Relaxed structures: Fm-3m BaF2(110) on Fm-3m KCl(100)

3 cells of BaF2(110) on 4 of KCl(100), with [001] along [001]; the film is strained by +1.4% and −4.4% in the plane and +1.3% along its normal. The learned potential PET-MAD placed the film on the substrate, for up to three pairs of terminations. DFT then relaxed up to 6 Å on each side of the interface, with the rest of the substrate held and the rest of the film rigid, and the same atoms of each slab alone.

The interface (27 Ba, 24 Cl, 54 F and 24 K atoms), relaxed in r2SCAN+rVV10:
129
Lattice="4.4126 4.4126 0 -8.8252 8.8252 0 0 0 50.4" pbc="T T F"
Cl -0.002 0.002 7.158
K -2.207 2.208 7.184
K 2.205 2.208 7.184
Cl -4.415 4.414 7.158
Cl -0.002 4.414 7.158
K -6.62 6.621 7.184
K -2.207 6.621 7.184
Cl -4.415 8.827 7.158
Cl -2.204 2.209 10.277
Cl 2.209 2.209 10.277
K -4.405 4.418 10.276
K 0.007 4.418 10.276
Cl -6.617 6.622 10.277
Cl -2.204 6.622 10.277
K -8.818 8.83 10.276
K -4.405 8.83 10.276
Cl 0 0 13.401
K -2.206 2.206 13.401
K 2.206 2.206 13.401
Cl -4.413 4.413 13.401
Cl 0 4.413 13.401
K -6.619 6.619 13.401
K -2.206 6.619 13.401
Cl -4.413 8.825 13.401
K 0 0 16.521
Cl -2.206 2.206 16.521
Cl 2.206 2.206 16.521
K -4.413 4.413 16.521
K 0 4.413 16.521
Cl -6.619 6.619 16.521
Cl -2.206 6.619 16.521
K -4.413 8.825 16.521
K 2.136 2.172 19.6
Cl 0.04 4.467 19.638
K -2.272 6.567 19.648
K -6.577 6.662 19.598
Cl -0.072 8.778 19.635
K -2.172 2.267 19.652
Cl 4.357 4.359 19.673
Cl -4.386 8.89 19.701
Cl 1.975 2.083 22.68
Cl -2.387 6.399 22.747
Cl -6.459 6.74 22.676
Cl -2.079 2.409 22.76
K 0.19 4.583 22.768
K -0.264 8.654 22.754
K -4.339 9.077 22.829
K -4.546 12.975 22.776
F 0.3 4.179 25.416
F -0.481 9.089 25.409
F -5.494 9.785 25.522
F -3.54 12.293 25.489
Ba -2.297 4.439 25.637
Ba 0.754 1.611 25.689
Ba -5.382 7.236 25.707
F -1.731 1.965 25.891
F -2.886 6.922 25.857
Ba -1.614 8.061 27.748
Ba -4.521 11.043 27.71
F -0.351 0.414 27.824
F 1.731 2.605 27.805
Ba 1.408 5.21 27.751
F -1.202 5.453 27.789
F 0.994 7.827 27.789
F -4.265 8.432 27.834
F -1.95 10.659 27.815
Ba 0.635 1.486 30.017
F 0.305 4.098 30.001
Ba -2.313 4.428 30.002
F 2.434 6.238 29.995
F -2.645 7.031 29.994
Ba -5.261 7.369 30.022
F -0.517 9.171 30.002
F -5.588 9.993 29.988
F -3.452 12.101 29.99
F 1.701 2.56 32.212
F 3.969 4.827 32.213
Ba 1.364 5.163 32.212
F -1.241 5.501 32.212
F 1.028 7.769 32.213
Ba -1.577 8.104 32.212
F -4.182 8.443 32.212
F -1.914 10.71 32.213
Ba -4.519 11.046 32.212
Ba 0.629 1.486 34.417
F 0.292 4.092 34.418
Ba -2.313 4.427 34.417
F 2.437 6.237 34.417
F -2.65 7.033 34.418
Ba -5.255 7.369 34.417
F -0.505 9.179 34.417
F -5.591 9.975 34.418
F -3.447 12.12 34.417
F 1.701 2.56 36.621
F 3.969 4.827 36.622
Ba 1.364 5.163 36.621
F -1.241 5.501 36.621
F 1.028 7.769 36.622
Ba -1.577 8.104 36.621
F -4.182 8.443 36.621
F -1.914 10.71 36.622
Ba -4.519 11.046 36.621
Ba 0.629 1.486 38.815
F 0.302 4.101 38.849
Ba -2.313 4.428 38.815
F 2.431 6.231 38.848
F -2.64 7.043 38.849
Ba -5.255 7.37 38.815
F -0.511 9.173 38.848
F -5.582 9.985 38.849
F -3.452 12.114 38.848
F 1.694 2.552 41.028
F 3.981 4.837 41.031
F -1.248 5.494 41.028
F 1.039 7.779 41.031
F -4.189 8.436 41.028
F -1.902 10.721 41.031
Ba 1.365 5.163 41.118
Ba -1.577 8.105 41.118
Ba -4.518 11.047 41.118
Ba 0.631 1.485 43.122
Ba -2.311 4.427 43.122
Ba -5.252 7.369 43.122
F -1.893 1.902 43.229
F 0.215 4.011 43.219
F -4.835 4.843 43.229
F -2.727 6.952 43.219
F -7.777 7.785 43.229
F -5.669 9.894 43.219

The strained slab of Fm-3m BaF2(110) alone (27 Ba and 54 F atoms), relaxed in r2SCAN+rVV10:
81
Lattice="4.4126 4.4126 0 -8.8252 8.8252 0 0 0 30.72" pbc="T T F"
Ba 0.624 1.486 6.65
F 0.214 4.018 6.565
Ba -2.318 4.428 6.65
F 2.505 6.309 6.562
F -2.727 6.96 6.565
Ba -5.259 7.37 6.65
F -0.437 9.25 6.562
F -5.669 9.902 6.565
F -3.379 12.192 6.562
F 1.686 2.549 8.746
F 3.975 4.838 8.746
Ba 1.359 5.163 8.666
F -1.256 5.491 8.746
F 1.033 7.78 8.746
Ba -1.583 8.105 8.666
F -4.197 8.432 8.746
F -1.908 10.721 8.746
Ba -4.525 11.047 8.666
F 0.293 4.099 10.931
F 2.425 6.23 10.931
F -2.648 7.04 10.931
F -0.517 9.172 10.931
F -5.59 9.982 10.931
F -3.459 12.113 10.931
Ba 0.623 1.486 10.963
Ba -2.319 4.428 10.963
Ba -5.26 7.37 10.963
F 1.695 2.56 13.155
F 3.963 4.827 13.156
Ba 1.358 5.163 13.155
F -1.247 5.502 13.155
F 1.021 7.769 13.156
Ba -1.584 8.105 13.155
F -4.189 8.443 13.155
F -1.92 10.711 13.156
Ba -4.526 11.046 13.155
Ba 0.623 1.486 15.359
F 0.286 4.092 15.36
Ba -2.319 4.427 15.359
F 2.43 6.237 15.36
F -2.656 7.034 15.36
Ba -5.261 7.369 15.359
F -0.511 9.179 15.36
F -5.598 9.975 15.36
F -3.453 12.12 15.36
F 1.695 2.56 17.564
F 3.963 4.827 17.565
Ba 1.358 5.163 17.564
F -1.247 5.502 17.564
F 1.021 7.769 17.565
Ba -1.584 8.105 17.564
F -4.189 8.443 17.564
F -1.92 10.711 17.565
Ba -4.526 11.046 17.564
Ba 0.623 1.486 19.757
F 0.296 4.101 19.791
Ba -2.319 4.428 19.757
F 2.425 6.231 19.791
F -2.646 7.043 19.791
Ba -5.261 7.37 19.757
F -0.517 9.173 19.791
F -5.588 9.985 19.791
F -3.459 12.114 19.791
F 1.688 2.552 21.97
F 3.975 4.838 21.973
F -1.254 5.494 21.97
F 1.033 7.779 21.973
F -4.196 8.436 21.97
F -1.909 10.721 21.973
Ba 1.359 5.163 22.06
Ba -1.583 8.105 22.06
Ba -4.525 11.047 22.06
Ba 0.625 1.485 24.065
Ba -2.317 4.427 24.065
Ba -5.259 7.369 24.065
F -1.899 1.902 24.172
F 0.208 4.011 24.161
F -4.841 4.844 24.172
F -2.733 6.953 24.161
F -7.783 7.785 24.172
F -5.675 9.894 24.161
